Relaxed structures from a DFT study of these cases:
- the reaction O-H* + MoCl5 → O-MoCl4* + HCl on amorphous TiO2 with 4.1 OH per nm²
- the reaction MoCl5 → MoCl4* + Cl* (with one of the surface's O pulled off it and onto the Mo) on amorphous TiO2 with 4.1 OH per nm²
- MoCl5 adsorbed on amorphous TiO2 with 4.1 OH per nm²

They can include metastable forms and reference structures, such as a clean host or a free molecule. Learned potentials proposed many of the starting structures, and made any amorphous part.

A slab (Cl5H6MoO75Ti36, net moment 1 μB), relaxed in r2SCAN+rVV10 with the first 47 atoms held:
123
Lattice="13 0 0 -6.5 11.2583 0 0 0 30" pbc="T T F"
O 7.145 3.862 6
O -3.152 5.491 6.403
O 4.19 3.112 6.476
O 3.922 0.177 6.751
Ti 8.773 4.061 6.781
O -2.293 8.465 6.923
O 9.6 2.466 7.042
Ti 5.65 3.967 7.07
Ti -2.344 6.75 7.476
Ti 3.905 1.723 7.724
O 5.365 5.664 7.66
Ti -2.189 10.043 7.885
O -0.652 6.258 7.987
Ti 9.406 1.253 8.396
O 8.118 4.448 8.43
O 4.618 8.38 8.356
O 4.009 11.092 8.418
O 5.609 2.754 8.466
O 7.615 0.843 8.588
O 2.293 1.978 8.579
O -0.467 9.516 8.633
O -3.709 9.711 8.83
Ti 5.281 6.845 9.042
O 4.681 0.531 9.054
O -3.212 6.684 9.059
O 7.301 7.459 9.077
O 1.489 4.777 9.332
O 6.505 10.214 9.358
Ti 4.756 9.804 9.48
Ti 6.247 1.338 9.596
Ti 8.244 5.801 9.605
Ti 0.102 5.889 9.558
Ti -5.104 9.102 9.731
O 9.808 2.031 9.946
O 3.756 6.204 9.909
Ti 1.299 1.832 10.098
Ti 0.307 9.35 10.187
O 2.165 9.78 10.227
O -0.526 1.768 10.281
O 6.402 5.481 10.282
O 0.693 7.411 10.531
Ti 2.87 4.807 10.566
O -1.097 5.112 10.661
O 4.293 3.589 10.766
O 5.373 8.192 10.752
O -0.17 11.157 10.923
O 1.778 0.325 10.963
O 6.779 2.565 11.08
Ti 10.99 1.43 11.2
O 8.889 5.029 11.152
O 1.809 3.082 11.342
O -1.382 8.99 11.275
O 4.38 10.726 11.279
Ti 5.807 4.258 11.444
O -4.394 8.78 11.431
Ti -2.463 4.951 11.826
Ti 2.662 10.145 11.958
O 10.701 3.061 12.137
O 1.968 5.53 12.095
O 8.764 0.727 12.164
Ti 1.528 7.303 12.271
Ti -2.839 8.583 12.325
O 4.69 5.593 12.357
Ti 5.079 7.508 12.367
O 3.125 8.144 12.352
O 0.927 9.343 12.418
O -2.469 6.772 12.5
Ti -0.738 10.415 12.63
Ti 2.151 0.074 12.733
Ti 7.453 1.855 12.696
O -2.681 10.602 12.767
O 6.8 7.012 12.979
O 11.909 1.195 13.092
Ti 1.871 3.378 13.214
O 6.321 3.888 13.318
O 6.264 0.734 13.474
O 5.443 9.006 13.457
O 2.142 1.632 13.595
O -5.585 10.35 13.624
O -2.241 4.759 13.772
O 0.492 6.847 13.838
Ti -1.446 3.021 13.869
O 0.263 3.721 13.932
Ti 5.372 10.818 13.942
H 0.33 5.899 13.99
O -3.791 8.206 14.045
Ti 7.311 8.388 14.01
O -1.139 9.086 13.974
O 8.382 2.628 14.131
O 3.472 10.544 14.079
O 3.244 4.026 14.211
Ti 4.769 4.954 14.186
Ti -2.98 6.439 14.395
O 4.376 6.701 14.631
O 8.466 5.647 14.985
H 7.081 0.417 15.072
Ti 7.471 4.173 15.061
Ti -0.281 8.132 15.221
O 1.314 9.034 15.26
O 10.806 2.468 15.374
O -1.726 6.89 15.518
O 7.86 0.425 15.653
O 5.85 4.676 15.681
O 6.722 8.139 15.695
Ti 2.677 10.101 15.728
O 5.812 11.145 15.674
Ti 9.08 1.927 15.812
Ti 5.011 7.556 16.128
H 6.313 10.466 16.148
O 3.976 8.993 16.377
O 8.186 3.264 16.542
O 9.908 0.439 16.801
H 10.882 0.422 16.76
Cl 0.953 6.623 17.03
O -0.881 8.915 16.99
H -1.831 8.732 17.053
H 5.313 5.668 17.593
O 4.968 6.57 17.627
Cl 1.647 9.767 18.286
Mo 0.011 8.137 18.701
Cl -1.892 6.846 18.847
Cl -1.012 9.681 20.022
Cl 1.214 7.024 20.213

A slab (Cl5H6MoO75Ti36, net moment 1 μB), relaxed in r2SCAN+rVV10 with the first 47 atoms held:
123
Lattice="13 0 0 -6.5 11.2583 0 0 0 30" pbc="T T F"
O 7.145 3.862 6
O -3.152 5.491 6.403
O 4.19 3.112 6.476
O 3.922 0.177 6.751
Ti 8.773 4.061 6.781
O -2.293 8.465 6.923
O 9.6 2.466 7.042
Ti 5.65 3.967 7.07
Ti -2.344 6.75 7.476
Ti 3.905 1.723 7.724
O 5.365 5.664 7.66
Ti -2.189 10.043 7.885
O -0.652 6.258 7.987
Ti 9.406 1.253 8.396
O 8.118 4.448 8.43
O 4.618 8.38 8.356
O 4.009 11.092 8.418
O 5.609 2.754 8.466
O 7.615 0.843 8.588
O 2.293 1.978 8.579
O -0.467 9.516 8.633
O -3.709 9.711 8.83
Ti 5.281 6.845 9.042
O 4.681 0.531 9.054
O -3.212 6.684 9.059
O 7.301 7.459 9.077
O 1.489 4.777 9.332
O 6.505 10.214 9.358
Ti 4.756 9.804 9.48
Ti 6.247 1.338 9.596
Ti 8.244 5.801 9.605
Ti 0.102 5.889 9.558
Ti -5.104 9.102 9.731
O 9.808 2.031 9.946
O 3.756 6.204 9.909
Ti 1.299 1.832 10.098
Ti 0.307 9.35 10.187
O 2.165 9.78 10.227
O -0.526 1.768 10.281
O 6.402 5.481 10.282
O 0.693 7.411 10.531
Ti 2.87 4.807 10.566
O -1.097 5.112 10.661
O 4.293 3.589 10.766
O 5.373 8.192 10.752
O -0.17 11.157 10.923
O 1.778 0.325 10.963
O 6.775 2.559 11.085
Ti 10.99 1.435 11.204
O 8.897 5.029 11.15
O -1.399 8.989 11.232
O 1.808 3.082 11.343
O 4.377 10.733 11.276
Ti 5.808 4.257 11.443
O -4.391 8.799 11.435
Ti -2.458 4.954 11.834
Ti 2.663 10.142 11.952
O 1.969 5.532 12.096
O 8.758 0.727 12.165
O 10.698 3.063 12.152
Ti 1.518 7.298 12.271
Ti -2.82 8.581 12.318
O 4.69 5.59 12.357
Ti 5.071 7.512 12.367
O 3.119 8.151 12.357
O 0.918 9.345 12.4
O -2.477 6.767 12.509
Ti -0.737 10.416 12.615
Ti 2.152 0.056 12.728
Ti 7.447 1.846 12.705
O -2.673 10.607 12.762
O 6.788 7.009 12.985
O 11.911 1.196 13.097
Ti 1.873 3.362 13.217
O 6.327 3.887 13.317
O 6.266 0.716 13.484
O 5.433 9.009 13.457
O 2.146 1.616 13.587
O -5.593 10.347 13.634
O -2.224 4.771 13.792
O 0.452 6.857 13.811
Ti -1.449 3.025 13.884
O 0.268 3.699 13.944
O -1.179 8.996 13.866
Ti 5.395 10.822 13.945
H 0.375 5.915 14.038
O -3.806 8.195 14.044
Ti 7.302 8.38 14.021
O 8.371 2.613 14.149
O 3.473 10.561 14.071
O 3.251 4.013 14.203
Ti 4.767 4.955 14.183
Ti -2.981 6.455 14.411
O 4.361 6.695 14.632
O 8.478 5.654 14.968
H 7.054 0.419 15.137
Ti 7.471 4.176 15.056
Ti -0.293 8.19 15.204
O 1.27 9.111 15.183
O 10.798 2.457 15.386
O -1.768 6.903 15.622
O 7.845 0.436 15.701
O 5.858 4.68 15.676
O 6.69 8.13 15.697
Ti 2.676 10.127 15.687
O 5.803 11.14 15.684
Ti 9.073 1.933 15.834
Ti 4.976 7.559 16.133
H 6.343 10.492 16.158
O 3.915 8.985 16.372
O 8.193 3.288 16.547
O 9.877 0.415 16.823
H 10.851 0.395 16.819
Cl 0.972 6.685 16.853
Cl -1.189 9.544 16.956
H -1.786 6.813 17.174
H 5.291 5.674 17.629
O 4.943 6.575 17.626
O -1.57 6.941 18.165
Cl 1.592 9.39 18.503
Mo -0.183 7.917 18.755
Cl 0.808 6.536 20.229
Cl -1.209 9.135 20.364

A slab (Cl5H6MoO75Ti36, net moment 1 μB), relaxed in r2SCAN+rVV10 with the first 47 atoms held:
123
Lattice="13 0 0 -6.5 11.2583 0 0 0 30" pbc="T T F"
O 7.145 3.862 6
O -3.152 5.491 6.403
O 4.19 3.112 6.476
O 3.922 0.177 6.751
Ti 8.773 4.061 6.781
O -2.293 8.465 6.923
O 9.6 2.466 7.042
Ti 5.65 3.967 7.07
Ti -2.344 6.75 7.476
Ti 3.905 1.723 7.724
O 5.365 5.664 7.66
Ti -2.189 10.043 7.885
O -0.652 6.258 7.987
Ti 9.406 1.253 8.396
O 8.118 4.448 8.43
O 4.618 8.38 8.356
O 4.009 11.092 8.418
O 5.609 2.754 8.466
O 7.615 0.843 8.588
O 2.293 1.978 8.579
O -0.467 9.516 8.633
O -3.709 9.711 8.83
Ti 5.281 6.845 9.042
O 4.681 0.531 9.054
O -3.212 6.684 9.059
O 7.301 7.459 9.077
O 1.489 4.777 9.332
O 6.505 10.214 9.358
Ti 4.756 9.804 9.48
Ti 6.247 1.338 9.596
Ti 8.244 5.801 9.605
Ti 0.102 5.889 9.558
Ti -5.104 9.102 9.731
O 9.808 2.031 9.946
O 3.756 6.204 9.909
Ti 1.299 1.832 10.098
Ti 0.307 9.35 10.187
O 2.165 9.78 10.227
O -0.526 1.768 10.281
O 6.402 5.481 10.282
O 0.693 7.411 10.531
Ti 2.87 4.807 10.566
O -1.097 5.112 10.661
O 4.293 3.589 10.766
O 5.373 8.192 10.752
O -0.17 11.157 10.923
O 1.778 0.325 10.963
O 6.778 2.563 11.072
Ti 10.991 1.429 11.204
O 8.902 5.048 11.158
O -1.375 8.972 11.248
O 1.807 3.088 11.331
O 4.389 10.719 11.294
Ti 5.81 4.255 11.444
O -4.364 8.741 11.409
Ti -2.453 4.95 11.839
Ti 2.651 10.144 11.961
O 10.693 3.064 12.147
O 1.949 5.52 12.105
O 8.752 0.731 12.157
Ti 1.509 7.298 12.289
O 3.111 8.124 12.343
Ti -2.816 8.565 12.315
O 4.685 5.567 12.377
Ti 5.068 7.483 12.357
O 0.923 9.365 12.444
O -2.416 6.756 12.539
Ti -0.764 10.457 12.591
Ti 2.131 0.057 12.728
Ti 7.446 1.863 12.698
O -2.688 10.615 12.687
O 6.803 6.981 12.957
O 11.867 1.191 13.087
Ti 1.844 3.388 13.205
O 6.357 3.867 13.31
O 6.25 0.745 13.471
O 2.065 1.628 13.548
O 5.386 8.9 13.537
O -5.694 10.297 13.464
O -2.246 4.747 13.803
Ti -1.469 2.995 13.889
O 0.235 3.695 13.944
O 0.513 6.933 13.89
O -1.213 9.102 13.895
Ti 5.384 10.772 13.877
H 0.287 5.998 14.027
O -3.797 8.149 14.028
Ti 7.295 8.337 14.012
O 3.44 10.47 14.018
O 8.388 2.584 14.155
O 3.248 3.973 14.201
Ti 4.768 4.91 14.204
Ti -2.95 6.433 14.431
O 4.341 6.622 14.693
O 8.515 5.612 15.009
H 7.055 0.391 15.077
Ti 7.495 4.14 15.072
Ti -0.442 8.271 15.24
O 10.784 2.422 15.404
O 1.276 8.904 15.541
O 7.845 0.347 15.644
O -1.63 6.881 15.559
Ti 2.684 10.033 15.648
O 5.827 11.1 15.586
O 5.873 4.613 15.684
O 6.739 7.99 15.68
Ti 9.071 1.867 15.826
Cl -3.957 10.76 15.897
H -6.267 10.983 15.933
Ti 5.012 7.541 16.137
O 3.938 8.967 16.399
O 8.189 3.206 16.557
O -1.049 9.387 16.748
O 9.852 0.306 16.8
H 10.822 0.264 16.859
H -0.273 9.858 17.082
Cl 4.976 0.935 17.394
H 5.339 5.651 17.607
O 4.964 6.542 17.622
Cl -3.527 8.157 17.755
Mo -2.682 10.252 17.87
Cl -4.292 11.228 19.123
Cl -1.414 9.821 19.731

A slab (Cl5H6MoO75Ti36, net moment 1 μB), relaxed in r2SCAN+rVV10 with the first 47 atoms held:
123
Lattice="13 0 0 -6.5 11.2583 0 0 0 30" pbc="T T F"
O 7.145 3.862 6
O -3.152 5.491 6.403
O 4.19 3.112 6.476
O 3.922 0.177 6.751
Ti 8.773 4.061 6.781
O -2.293 8.465 6.923
O 9.6 2.466 7.042
Ti 5.65 3.967 7.07
Ti -2.344 6.75 7.476
Ti 3.905 1.723 7.724
O 5.365 5.664 7.66
Ti -2.189 10.043 7.885
O -0.652 6.258 7.987
Ti 9.406 1.253 8.396
O 8.118 4.448 8.43
O 4.618 8.38 8.356
O 4.009 11.092 8.418
O 5.609 2.754 8.466
O 7.615 0.843 8.588
O 2.293 1.978 8.579
O -0.467 9.516 8.633
O -3.709 9.711 8.83
Ti 5.281 6.845 9.042
O 4.681 0.531 9.054
O -3.212 6.684 9.059
O 7.301 7.459 9.077
O 1.489 4.777 9.332
O 6.505 10.214 9.358
Ti 4.756 9.804 9.48
Ti 6.247 1.338 9.596
Ti 8.244 5.801 9.605
Ti 0.102 5.889 9.558
Ti -5.104 9.102 9.731
O 9.808 2.031 9.946
O 3.756 6.204 9.909
Ti 1.299 1.832 10.098
Ti 0.307 9.35 10.187
O 2.165 9.78 10.227
O -0.526 1.768 10.281
O 6.402 5.481 10.282
O 0.693 7.411 10.531
Ti 2.87 4.807 10.566
O -1.097 5.112 10.661
O 4.293 3.589 10.766
O 5.373 8.192 10.752
O -0.17 11.157 10.923
O 1.778 0.325 10.963
O 6.778 2.563 11.072
Ti 10.99 1.429 11.203
O 8.902 5.048 11.158
O -1.375 8.972 11.249
O 1.808 3.088 11.332
O 4.389 10.72 11.294
Ti 5.81 4.255 11.444
O -4.365 8.742 11.41
Ti -2.453 4.95 11.839
Ti 2.65 10.147 11.961
O 10.693 3.064 12.147
O 1.951 5.52 12.105
O 8.751 0.732 12.158
Ti 1.51 7.297 12.289
O 3.111 8.124 12.344
Ti -2.816 8.565 12.316
O 4.688 5.567 12.378
Ti 5.068 7.484 12.357
O 0.923 9.367 12.445
O -2.417 6.756 12.54
Ti -0.763 10.457 12.591
Ti 2.132 0.057 12.727
Ti 7.445 1.866 12.7
O -2.688 10.615 12.688
O 6.802 6.982 12.958
O 11.868 1.191 13.088
Ti 1.845 3.386 13.206
O 6.359 3.863 13.309
O 6.25 0.746 13.472
O 5.388 8.902 13.536
O -5.692 10.298 13.468
O 2.067 1.627 13.551
O -2.245 4.747 13.803
Ti -1.468 2.995 13.89
O 0.236 3.694 13.944
O 0.515 6.934 13.89
O -1.213 9.102 13.895
Ti 5.385 10.773 13.879
H 0.288 5.999 14.026
O -3.797 8.149 14.03
Ti 7.295 8.337 14.012
O 3.44 10.471 14.018
O 8.39 2.584 14.157
O 3.249 3.973 14.2
Ti 4.77 4.91 14.204
Ti -2.95 6.434 14.431
O 4.341 6.622 14.692
O 8.515 5.613 15.008
H 7.058 0.393 15.074
Ti 7.497 4.14 15.073
Ti -0.442 8.272 15.241
O 10.786 2.421 15.404
O 1.275 8.907 15.541
O 7.845 0.348 15.645
O -1.628 6.88 15.558
Ti 2.684 10.034 15.649
O 5.829 11.101 15.588
O 5.874 4.613 15.683
O 6.738 7.992 15.68
Ti 9.073 1.867 15.827
Cl -3.946 10.76 15.908
H -6.266 10.98 15.934
Ti 5.012 7.54 16.137
O 3.937 8.967 16.398
O 8.192 3.208 16.558
O -1.053 9.386 16.747
O 9.853 0.306 16.801
H 10.822 0.264 16.861
H -0.282 9.876 17.066
Cl 4.984 0.918 17.444
H 5.341 5.653 17.61
O 4.964 6.542 17.622
Cl -3.53 8.138 17.746
Mo -2.687 10.234 17.883
Cl -4.296 11.209 19.135
Cl -1.428 9.766 19.74

A slab (Cl5H6MoO75Ti36, net moment 1 μB), relaxed in r2SCAN+rVV10 with the first 47 atoms held:
123
Lattice="13 0 0 -6.5 11.2583 0 0 0 30" pbc="T T F"
O 7.145 3.862 6
O -3.152 5.491 6.403
O 4.19 3.112 6.476
O 3.922 0.177 6.751
Ti 8.773 4.061 6.781
O -2.293 8.465 6.923
O 9.6 2.466 7.042
Ti 5.65 3.967 7.07
Ti -2.344 6.75 7.476
Ti 3.905 1.723 7.724
O 5.365 5.664 7.66
Ti -2.189 10.043 7.885
O -0.652 6.258 7.987
Ti 9.406 1.253 8.396
O 8.118 4.448 8.43
O 4.618 8.38 8.356
O 4.009 11.092 8.418
O 5.609 2.754 8.466
O 7.615 0.843 8.588
O 2.293 1.978 8.579
O -0.467 9.516 8.633
O -3.709 9.711 8.83
Ti 5.281 6.845 9.042
O 4.681 0.531 9.054
O -3.212 6.684 9.059
O 7.301 7.459 9.077
O 1.489 4.777 9.332
O 6.505 10.214 9.358
Ti 4.756 9.804 9.48
Ti 6.247 1.338 9.596
Ti 8.244 5.801 9.605
Ti 0.102 5.889 9.558
Ti -5.104 9.102 9.731
O 9.808 2.031 9.946
O 3.756 6.204 9.909
Ti 1.299 1.832 10.098
Ti 0.307 9.35 10.187
O 2.165 9.78 10.227
O -0.526 1.768 10.281
O 6.402 5.481 10.282
O 0.693 7.411 10.531
Ti 2.87 4.807 10.566
O -1.097 5.112 10.661
O 4.293 3.589 10.766
O 5.373 8.192 10.752
O -0.17 11.157 10.923
O 1.778 0.325 10.963
O 6.788 2.585 11.084
Ti 10.989 1.422 11.196
O 8.912 5.049 11.157
O 1.802 3.083 11.345
O -1.353 8.964 11.336
O 4.386 10.734 11.253
Ti 5.8 4.263 11.445
O -4.435 8.723 11.432
Ti -2.443 4.94 11.84
Ti 2.68 10.117 11.953
O 1.946 5.522 12.097
O 8.789 0.709 12.18
O 10.691 3.048 12.169
O 4.665 5.604 12.306
Ti 1.521 7.307 12.294
O 3.135 8.142 12.331
Ti -2.877 8.553 12.285
Ti 5.093 7.516 12.374
O 0.952 9.35 12.435
O -2.418 6.76 12.526
Ti 2.193 0.102 12.742
Ti 7.466 1.826 12.668
Ti -0.735 10.404 12.67
O -2.692 10.517 12.769
O 6.838 6.984 12.955
O 11.931 1.181 13.09
Ti 1.884 3.407 13.224
O 6.222 0.781 13.433
O 6.254 3.944 13.371
O 5.564 9.046 13.373
O 2.276 1.668 13.574
O -5.509 10.379 13.677
O -2.143 4.766 13.79
Ti -1.464 2.992 13.899
O 0.528 6.935 13.885
Ti 5.473 10.827 13.944
O 0.273 3.607 13.978
H 0.247 6.012 13.991
O -3.733 8.184 14.037
Ti 7.354 8.356 13.971
O 3.539 10.471 14.016
O 8.314 2.648 14.117
Ti 4.757 5.033 14.14
O 3.219 4.125 14.234
O -0.938 9.372 14.207
Ti -2.88 6.44 14.426
O 4.451 6.858 14.432
H 7.071 0.259 14.98
O 8.584 5.567 14.999
Ti 7.418 4.232 15.08
O 10.689 2.425 15.365
Ti -0.263 8.269 15.427
O 7.889 0.249 15.507
O -1.603 6.913 15.525
O 1.653 8.655 15.5
O 6.737 7.992 15.633
O 5.864 5.036 15.657
Ti 2.83 10.02 15.651
O 5.838 11.221 15.673
Ti 8.964 1.869 15.768
H 2.424 7.427 16.099
Ti 5.047 7.43 16.084
H 6.276 10.554 16.22
O 4.272 9.024 16.253
O 8.021 3.174 16.515
O 3.005 6.715 16.552
O 9.819 0.358 16.799
H 10.786 0.429 16.859
O -0.57 9.066 16.995
H 0.003 9.032 17.776
Cl 3.09 4.029 17.946
Cl 0.397 5.913 17.974
Mo 2.613 6.237 18.342
Cl 5.194 6.726 18.351
Cl 2.171 8.577 18.689
Cl 2.887 6.03 20.571

A slab (Cl5H6MoO75Ti36, net moment 1 μB), relaxed in r2SCAN+rVV10 with the first 47 atoms held:
123
Lattice="13 0 0 -6.5 11.2583 0 0 0 30" pbc="T T F"
O 7.145 3.862 6
O -3.152 5.491 6.403
O 4.19 3.112 6.476
O 3.922 0.177 6.751
Ti 8.773 4.061 6.781
O -2.293 8.465 6.923
O 9.6 2.466 7.042
Ti 5.65 3.967 7.07
Ti -2.344 6.75 7.476
Ti 3.905 1.723 7.724
O 5.365 5.664 7.66
Ti -2.189 10.043 7.885
O -0.652 6.258 7.987
Ti 9.406 1.253 8.396
O 8.118 4.448 8.43
O 4.618 8.38 8.356
O 4.009 11.092 8.418
O 5.609 2.754 8.466
O 7.615 0.843 8.588
O 2.293 1.978 8.579
O -0.467 9.516 8.633
O -3.709 9.711 8.83
Ti 5.281 6.845 9.042
O 4.681 0.531 9.054
O -3.212 6.684 9.059
O 7.301 7.459 9.077
O 1.489 4.777 9.332
O 6.505 10.214 9.358
Ti 4.756 9.804 9.48
Ti 6.247 1.338 9.596
Ti 8.244 5.801 9.605
Ti 0.102 5.889 9.558
Ti -5.104 9.102 9.731
O 9.808 2.031 9.946
O 3.756 6.204 9.909
Ti 1.299 1.832 10.098
Ti 0.307 9.35 10.187
O 2.165 9.78 10.227
O -0.526 1.768 10.281
O 6.402 5.481 10.282
O 0.693 7.411 10.531
Ti 2.87 4.807 10.566
O -1.097 5.112 10.661
O 4.293 3.589 10.766
O 5.373 8.192 10.752
O -0.17 11.157 10.923
O 1.778 0.325 10.963
O 6.779 2.565 11.078
Ti 10.99 1.428 11.199
O 8.889 5.028 11.152
O 1.809 3.082 11.343
O -1.386 8.99 11.269
O 4.378 10.726 11.278
Ti 5.808 4.258 11.444
O -4.392 8.779 11.432
Ti -2.463 4.949 11.826
Ti 2.661 10.144 11.96
O 10.7 3.058 12.137
O 1.965 5.529 12.094
O 8.76 0.726 12.164
Ti 1.524 7.301 12.281
Ti -2.836 8.582 12.325
O 4.692 5.592 12.359
Ti 5.079 7.508 12.367
O 3.122 8.143 12.355
O 0.923 9.347 12.416
O -2.469 6.77 12.501
Ti -0.74 10.423 12.62
Ti 2.15 0.077 12.732
Ti 7.452 1.857 12.697
O -2.681 10.606 12.763
O 6.801 7.01 12.98
O 11.91 1.193 13.091
Ti 1.87 3.381 13.215
O 6.327 3.886 13.316
O 6.259 0.736 13.474
O 5.446 9.006 13.455
O 2.144 1.634 13.596
O -5.583 10.35 13.624
O -2.242 4.756 13.772
Ti -1.449 3.016 13.87
O 0.261 3.714 13.934
O 0.507 6.854 13.858
Ti 5.375 10.816 13.941
H 0.31 5.91 13.991
O -3.787 8.203 14.05
Ti 7.315 8.387 14.008
O -1.15 9.084 13.958
O 8.382 2.622 14.134
O 3.472 10.539 14.07
O 3.246 4.027 14.21
Ti 4.773 4.953 14.188
Ti -2.973 6.437 14.397
O 4.384 6.699 14.637
O 8.477 5.642 14.993
H 7.081 0.407 15.062
Ti 7.477 4.168 15.063
Ti -0.31 8.162 15.229
O 1.338 8.999 15.248
O 10.802 2.457 15.374
O -1.699 6.875 15.506
O 7.858 0.409 15.647
O 5.855 4.666 15.68
O 6.727 8.145 15.693
Ti 2.675 10.088 15.713
O 5.809 11.14 15.673
Ti 9.078 1.914 15.815
Ti 5.017 7.56 16.132
H 6.299 10.453 16.148
O 3.977 8.993 16.383
O 8.186 3.253 16.544
O 9.897 0.426 16.805
H 10.871 0.41 16.777
O -0.936 9.137 16.856
H -1.868 9.39 16.874
Cl 0.838 6.789 17.242
H 5.331 5.667 17.595
O 4.987 6.57 17.625
Cl 1.626 9.722 18.329
Cl -2.125 7.066 18.651
Mo -0.269 8.383 18.69
Cl -1.267 10.148 19.72
Cl 0.523 7.434 20.577

A slab (Cl4H5MoO75Ti36, net moment 1 μB), relaxed in r2SCAN+rVV10 with the first 47 atoms held:
121
Lattice="13 0 0 -6.5 11.2583 0 0 0 30" pbc="T T F"
O 7.145 3.862 6
O -3.152 5.491 6.403
O 4.19 3.112 6.476
O 3.922 0.177 6.751
Ti 8.773 4.061 6.781
O -2.293 8.465 6.923
O 9.6 2.466 7.042
Ti 5.65 3.967 7.07
Ti -2.344 6.75 7.476
Ti 3.905 1.723 7.724
O 5.365 5.664 7.66
Ti -2.189 10.043 7.885
O -0.652 6.258 7.987
Ti 9.406 1.253 8.396
O 8.118 4.448 8.43
O 4.618 8.38 8.356
O 4.009 11.092 8.418
O 5.609 2.754 8.466
O 7.615 0.843 8.588
O 2.293 1.978 8.579
O -0.467 9.516 8.633
O -3.709 9.711 8.83
Ti 5.281 6.845 9.042
O 4.681 0.531 9.054
O -3.212 6.684 9.059
O 7.301 7.459 9.077
O 1.489 4.777 9.332
O 6.505 10.214 9.358
Ti 4.756 9.804 9.48
Ti 6.247 1.338 9.596
Ti 8.244 5.801 9.605
Ti 0.102 5.889 9.558
Ti -5.104 9.102 9.731
O 9.808 2.031 9.946
O 3.756 6.204 9.909
Ti 1.299 1.832 10.098
Ti 0.307 9.35 10.187
O 2.165 9.78 10.227
O -0.526 1.768 10.281
O 6.402 5.481 10.282
O 0.693 7.411 10.531
Ti 2.87 4.807 10.566
O -1.097 5.112 10.661
O 4.293 3.589 10.766
O 5.373 8.192 10.752
O -0.17 11.157 10.923
O 1.778 0.325 10.963
O 6.776 2.568 11.085
Ti 10.99 1.433 11.2
O 8.897 5.031 11.152
O 1.807 3.083 11.34
O -1.373 8.98 11.287
O 4.387 10.73 11.273
Ti 5.803 4.261 11.449
O -4.392 8.774 11.427
Ti -2.459 4.953 11.834
Ti 2.671 10.143 11.949
O 10.702 3.062 12.146
O 1.966 5.527 12.097
O 8.774 0.727 12.163
Ti 1.529 7.302 12.262
O 3.131 8.145 12.348
Ti -2.843 8.579 12.325
O 4.681 5.599 12.36
Ti 5.077 7.513 12.365
O 0.943 9.338 12.425
O -2.472 6.767 12.517
Ti 2.166 0.075 12.73
Ti 7.451 1.84 12.693
Ti -0.73 10.385 12.658
O -2.679 10.586 12.772
O 6.793 7.006 12.988
O 11.93 1.203 13.085
Ti 1.866 3.379 13.214
O 6.304 3.895 13.323
O 5.454 9.013 13.445
O 6.277 0.718 13.483
O 2.163 1.632 13.587
O -5.579 10.354 13.628
O -2.257 4.757 13.792
O 0.473 6.873 13.815
Ti -1.456 3.029 13.882
O 0.26 3.704 13.936
Ti 5.438 10.832 13.923
O -3.802 8.207 14.037
Ti 7.299 8.378 14.023
O -1.104 9.086 13.998
O 3.501 10.543 14.041
O 8.358 2.62 14.142
H 0.439 5.937 14.079
O 3.228 4.041 14.212
Ti 4.75 4.97 14.192
Ti -3.018 6.438 14.398
O 4.363 6.716 14.651
O 8.425 5.662 14.94
H 7.102 0.414 15.068
Ti 7.441 4.173 15.052
Ti -0.188 8.156 15.264
O 1.335 9.094 15.334
O 10.79 2.422 15.367
O -1.801 6.892 15.582
O 7.871 0.428 15.664
O 5.829 4.668 15.683
O 6.683 8.148 15.7
Ti 2.757 10.16 15.668
O 5.796 11.132 15.672
Ti 9.062 1.948 15.831
Ti 4.981 7.571 16.158
H 6.318 10.474 16.155
O 3.924 9.004 16.44
O 8.169 3.29 16.541
Cl 0.833 6.42 16.826
O 9.859 0.425 16.851
H 10.83 0.431 16.901
O -0.897 8.655 17.015
H 5.342 5.675 17.631
O 4.98 6.571 17.635
Cl -1.884 4.856 17.687
Mo -1.491 7.129 17.727
Cl -3.667 7.706 18.077
Cl -0.863 7.292 19.885
